Relaxed structures: R-3m Cs2O(0001) on P2/c ScTaO4(010)

5 cells of Cs2O(0001) on 3 of ScTaO4(010), with [10-10] along [10-1]; the film is strained by +2.4% and −3.9% in the plane and +1.3% along its normal. The learned potential PET-MAD placed the film on the substrate, for up to three pairs of terminations. DFT then relaxed up to 6 Å on each side of the interface, with the rest of the substrate held and the rest of the film rigid, and the same atoms of each slab alone.

The interface (30 Cs, 111 O, 24 Sc and 24 Ta atoms), relaxed in r2SCAN+rVV10:
189
Lattice="4.9332 5.1068 0 -9.4768 5.1068 0 0 0 53.76" pbc="T T F"
O -3.511 2.287 6.902
O 1.292 2.287 6.902
O -5.916 5.387 6.903
O -1.112 5.387 6.903
O 3.691 5.387 6.903
O -3.381 7.393 6.902
Sc -4.713 3.837 7.512
Sc 0.09 3.837 7.512
Sc -4.583 8.944 7.512
Ta -2.379 1.281 7.99
Ta -7.052 6.388 7.99
Ta -2.249 6.388 7.99
O -1.26 2.829 8.522
O -8.166 4.843 8.527
O -3.363 4.843 8.527
O 1.441 4.843 8.527
O -5.934 7.936 8.522
O -1.13 7.936 8.522
O -3.414 2.269 9.674
O 1.389 2.269 9.674
O -6.008 5.398 9.676
O -1.204 5.398 9.676
O 3.599 5.398 9.676
O -3.284 7.376 9.674
Ta -7.108 3.832 10.134
Ta -2.304 3.832 10.134
Ta 2.499 3.832 10.134
Sc 0.033 1.276 10.893
Sc -4.641 6.382 10.893
Sc 0.163 6.382 10.893
O -1.061 3.024 11.29
O -8.354 4.637 11.291
O -3.55 4.637 11.291
O 1.253 4.637 11.291
O -5.735 8.131 11.29
O -0.931 8.131 11.29
O -3.616 2.072 12.568
O 1.187 2.072 12.568
O -5.796 5.589 12.568
O -0.993 5.589 12.568
O 3.811 5.589 12.568
O -3.486 7.178 12.568
Sc -4.706 3.83 12.923
Sc 0.097 3.83 12.923
Sc -4.576 8.937 12.923
Ta -2.369 1.277 13.748
Ta -7.043 6.384 13.748
Ta -2.239 6.384 13.748
O -1.281 2.881 14.156
O -8.131 4.779 14.156
O -3.328 4.779 14.156
O 1.476 4.779 14.156
O -5.954 7.988 14.156
O -1.151 7.988 14.156
O -3.393 2.226 15.354
O 1.411 2.226 15.354
O -6.019 5.434 15.354
O -1.216 5.434 15.354
O 3.587 5.434 15.354
O -3.263 7.333 15.354
Ta -7.108 3.83 15.762
Ta -2.304 3.83 15.762
Ta 2.499 3.83 15.762
Sc 0.032 1.277 16.587
Sc -4.641 6.384 16.587
Sc 0.162 6.384 16.587
O -1.058 3.035 16.942
O -8.354 4.625 16.942
O -3.551 4.625 16.942
O 1.252 4.625 16.942
O -5.731 8.142 16.942
O -0.928 8.142 16.942
O -3.616 2.072 18.243
O 1.187 2.072 18.243
O -5.796 5.589 18.243
O -0.993 5.589 18.243
O 3.811 5.589 18.243
O -3.486 7.178 18.243
Sc -4.706 3.83 18.599
Sc 0.097 3.83 18.599
Sc -4.576 8.937 18.599
Ta -2.369 1.277 19.423
Ta -7.043 6.384 19.423
Ta -2.239 6.384 19.423
O -1.281 2.881 19.832
O -8.131 4.779 19.832
O -3.328 4.779 19.832
O 1.476 4.779 19.832
O -5.954 7.988 19.832
O -1.151 7.988 19.832
O -3.393 2.226 21.029
O 1.411 2.226 21.029
O -6.019 5.434 21.029
O -1.216 5.434 21.029
O 3.587 5.434 21.029
O -3.263 7.333 21.029
Ta -7.108 3.83 21.437
Ta -2.304 3.83 21.437
Ta 2.499 3.83 21.437
Sc 0.032 1.277 22.262
Sc -4.641 6.384 22.262
Sc 0.162 6.384 22.262
O -1.058 3.035 22.617
O -8.354 4.625 22.617
O -3.551 4.625 22.617
O 1.252 4.625 22.617
O -5.731 8.142 22.617
O -0.928 8.142 22.617
O -3.614 2.08 23.911
O 1.189 2.082 23.905
O -5.796 5.581 23.904
O -0.991 5.579 23.904
O 3.811 5.581 23.911
O -3.482 7.187 23.903
Sc -4.704 3.833 24.289
Sc 0.098 3.831 24.291
Sc -4.574 8.937 24.289
Ta -7.042 6.385 25.064
Ta -2.234 6.387 25.064
Ta 2.564 6.383 25.071
O -1.267 2.851 25.519
O -8.144 4.814 25.514
O -3.342 4.817 25.517
O 1.467 4.807 25.518
O -5.934 7.954 25.518
O -1.134 7.959 25.513
O -3.418 2.27 26.69
O 1.392 2.273 26.678
O -5.991 5.387 26.674
O -1.186 5.391 26.677
O 3.614 5.393 26.689
O -3.285 7.388 26.67
Ta -7.105 3.836 27.193
Ta -2.303 3.833 27.194
Ta 2.507 3.83 27.198
Sc 0.037 1.29 27.713
Sc -4.633 6.388 27.69
Sc 0.162 6.377 27.723
O -1.166 2.854 28.304
O -8.237 4.827 28.301
O -3.434 4.832 28.297
O 1.366 4.805 28.307
O -5.833 7.944 28.303
O -1.047 7.946 28.303
Cs 1.938 2.01 31.097
Cs -0.929 4.996 31.085
Cs 2.967 6.011 31.107
Cs -3.674 8.171 31.107
Cs -4.797 4.035 31.163
O -2.484 3.343 32.649
O 1.316 4.385 32.701
O -9.209 5.339 32.658
O -5.416 6.452 32.678
O -1.482 7.426 32.763
Cs -0.288 2.632 34.156
Cs -6.999 4.712 34.2
Cs -3.131 5.729 34.154
Cs 0.77 6.745 34.174
Cs -5.92 8.785 34.194
Cs 0.226 0.345 37.61
Cs -2.578 3.409 37.61
Cs 1.29 4.431 37.61
Cs -5.382 6.473 37.61
Cs -1.514 7.495 37.61
O -0.342 2.728 39.14
O 3.526 3.749 39.14
O -7.015 4.77 39.14
O -3.147 5.792 39.14
O 0.722 6.813 39.14
Cs 1.882 2.042 40.673
Cs -4.791 4.084 40.673
Cs -0.922 5.106 40.673
Cs 2.946 6.127 40.673
Cs -3.727 8.17 40.673
Cs -0.378 2.784 44.02
Cs 3.491 3.806 44.02
Cs -7.051 4.827 44.02
Cs -3.182 5.849 44.02
Cs 0.687 6.87 44.02
O -2.002 1.083 45.504
O 1.867 2.104 45.504
O -4.806 4.147 45.504
O -0.938 5.168 45.504
O -3.741 8.232 45.504
Cs 0.229 0.397 47.06
Cs -2.576 3.461 47.06
Cs 1.293 4.483 47.06
Cs -5.38 6.525 47.06
Cs -1.511 7.547 47.06

The strained slab of R-3m Cs2O(0001) alone (30 Cs and 15 O atoms), relaxed in r2SCAN+rVV10:
45
Lattice="4.9332 5.1068 0 -9.4768 5.1068 0 0 0 30.24" pbc="T T F"
Cs -4.722 4.025 7.18
Cs -0.859 5.045 7.172
Cs 3.02 6.068 7.18
Cs -7.529 7.081 7.184
Cs -3.667 8.113 7.186
O -2.497 3.347 8.707
O 1.375 4.366 8.69
O -9.171 5.389 8.72
O -5.3 6.41 8.712
O -1.429 7.43 8.695
Cs -0.264 2.668 10.223
Cs -6.932 4.697 10.227
Cs -3.063 5.727 10.224
Cs 0.802 6.739 10.216
Cs -5.879 8.787 10.228
Cs 0.249 0.352 13.588
Cs -2.555 3.416 13.588
Cs 1.313 4.437 13.588
Cs -5.359 6.48 13.588
Cs -1.491 7.501 13.588
O -0.32 2.735 15.117
O 3.549 3.756 15.117
O -6.992 4.777 15.117
O -3.124 5.799 15.117
O 0.745 6.82 15.117
Cs 1.905 2.048 16.65
Cs -4.768 4.091 16.65
Cs -0.9 5.113 16.65
Cs 2.969 6.134 16.65
Cs -3.704 8.177 16.65
Cs -0.355 2.791 19.998
Cs 3.514 3.813 19.998
Cs -7.028 4.834 19.998
Cs -3.159 5.855 19.998
Cs 0.71 6.877 19.998
O -1.979 1.09 21.482
O 1.889 2.111 21.482
O -4.783 4.154 21.482
O -0.915 5.175 21.482
O -3.719 8.239 21.482
Cs 0.251 0.404 23.038
Cs -2.553 3.468 23.038
Cs 1.316 4.489 23.038
Cs -5.357 6.532 23.038
Cs -1.488 7.553 23.038
